Relaxed structures: Mo(110) on Ga2O3(100) (β-gallia structure)

The metal film is strained to fit the substrate, and the learned potential PET-MAD placed it. DFT then relaxed the substrate's upper half and the film's two nearest planes, with the rest of the film rigid.

The substrate's slab alone (32 Ga and 48 O atoms), relaxed in r2SCAN+rVV10:
80
Lattice="3.0323 5.7942 0 -9.0968 5.7942 0 0 0 29.9393" pbc="T T F"
O -3.031 3.113 5.521
O 0.002 3.113 5.521
O -6.066 5.622 5.5
O -3.034 5.622 5.5
O -0.001 5.622 5.5
O -6.063 8.907 5.521
O -3.031 8.907 5.521
O -6.066 11.416 5.5
Ga -4.549 4.37 5.765
Ga -1.517 4.37 5.765
Ga 1.515 4.371 5.765
Ga -4.549 10.165 5.765
Ga 0.001 1.465 6.404
Ga -6.063 7.26 6.404
Ga -3.031 7.26 6.404
Ga 0.001 7.26 6.404
O -1.515 1.456 7.475
O -7.58 7.25 7.475
O -4.548 7.25 7.475
O -1.515 7.25 7.475
O -4.548 4.403 7.658
O -1.515 4.403 7.658
O 1.517 4.403 7.658
O -4.548 10.197 7.658
Ga -6.064 4.366 8.669
Ga -3.032 4.366 8.669
Ga 0.001 4.366 8.669
Ga -6.064 10.161 8.669
Ga -1.516 1.556 9.451
O -3.032 2.764 9.529
O 0 2.764 9.529
Ga -7.581 7.35 9.451
Ga -4.548 7.35 9.451
Ga -1.516 7.35 9.451
O -6.064 8.558 9.529
O -3.032 8.558 9.529
O 0 0.158 9.618
O -6.064 5.952 9.618
O -3.032 5.952 9.618
O 0 5.952 9.618
O -1.518 1.33 11.445
O -7.582 7.124 11.445
O -4.55 7.124 11.445
O -1.518 7.124 11.445
O -4.55 4.547 11.51
O -1.518 4.547 11.51
O 1.514 4.547 11.51
O -4.55 10.342 11.51
Ga -6.066 5.748 11.637
Ga -3.034 5.748 11.637
Ga -0.002 5.748 11.637
Ga -6.066 11.542 11.637
Ga -4.55 2.938 12.362
Ga -1.517 2.939 12.362
Ga 1.515 2.939 12.362
Ga -4.55 8.733 12.362
O -3.034 2.902 13.379
O -0.001 2.902 13.379
O -6.066 8.697 13.379
O -3.034 8.697 13.379
O -0.003 0.045 13.585
O -6.067 5.839 13.585
O -3.035 5.839 13.585
O -0.003 5.839 13.585
Ga -7.584 5.826 14.648
Ga -4.551 5.826 14.648
Ga -1.519 5.826 14.648
Ga 1.513 5.826 14.648
Ga -3.035 2.922 15.268
Ga -0.003 2.922 15.268
Ga -6.067 8.716 15.268
Ga -3.035 8.716 15.268
O -1.519 1.671 15.532
O -4.551 4.178 15.514
O -1.519 4.178 15.514
O 1.513 4.178 15.514
O -7.583 7.466 15.532
O -4.551 7.466 15.532
O -1.519 7.466 15.532
O -4.551 9.972 15.514

The strained film alone (40 Mo atoms), relaxed in r2SCAN+rVV10:
40
Lattice="3.0323 5.7942 0 -9.0968 5.7942 0 0 0 29.9393" pbc="T T F"
Mo -3.022 3.064 17.829
Mo -0.293 3.643 17.829
Mo -6.964 4.802 17.829
Mo -4.235 5.382 17.829
Mo -1.506 5.961 17.829
Mo 1.223 6.541 17.829
Mo -8.177 7.12 17.829
Mo -5.448 7.699 17.829
Mo -2.719 8.279 17.829
Mo -6.661 10.017 17.829
Mo -1.045 2.19 19.972
Mo -4.987 3.929 19.972
Mo -2.258 4.508 19.972
Mo 0.471 5.087 19.972
Mo -6.2 6.246 19.972
Mo -3.471 6.826 19.972
Mo -0.742 7.405 19.972
Mo -7.413 8.564 19.972
Mo -4.684 9.143 19.972
Mo -5.896 11.461 19.972
Mo -3.018 3.06 22.203
Mo -0.289 3.639 22.203
Mo -6.96 4.798 22.203
Mo -4.231 5.377 22.203
Mo -1.502 5.957 22.203
Mo 1.227 6.536 22.203
Mo -8.173 7.116 22.203
Mo -5.444 7.695 22.203
Mo -2.715 8.274 22.203
Mo -6.657 10.013 22.203
Mo -1.047 2.19 24.426
Mo -4.989 3.929 24.426
Mo -2.26 4.508 24.426
Mo 0.469 5.088 24.426
Mo -6.202 6.246 24.426
Mo -3.473 6.826 24.426
Mo -0.744 7.405 24.426
Mo -7.415 8.564 24.426
Mo -4.686 9.144 24.426
Mo -5.899 11.461 24.426
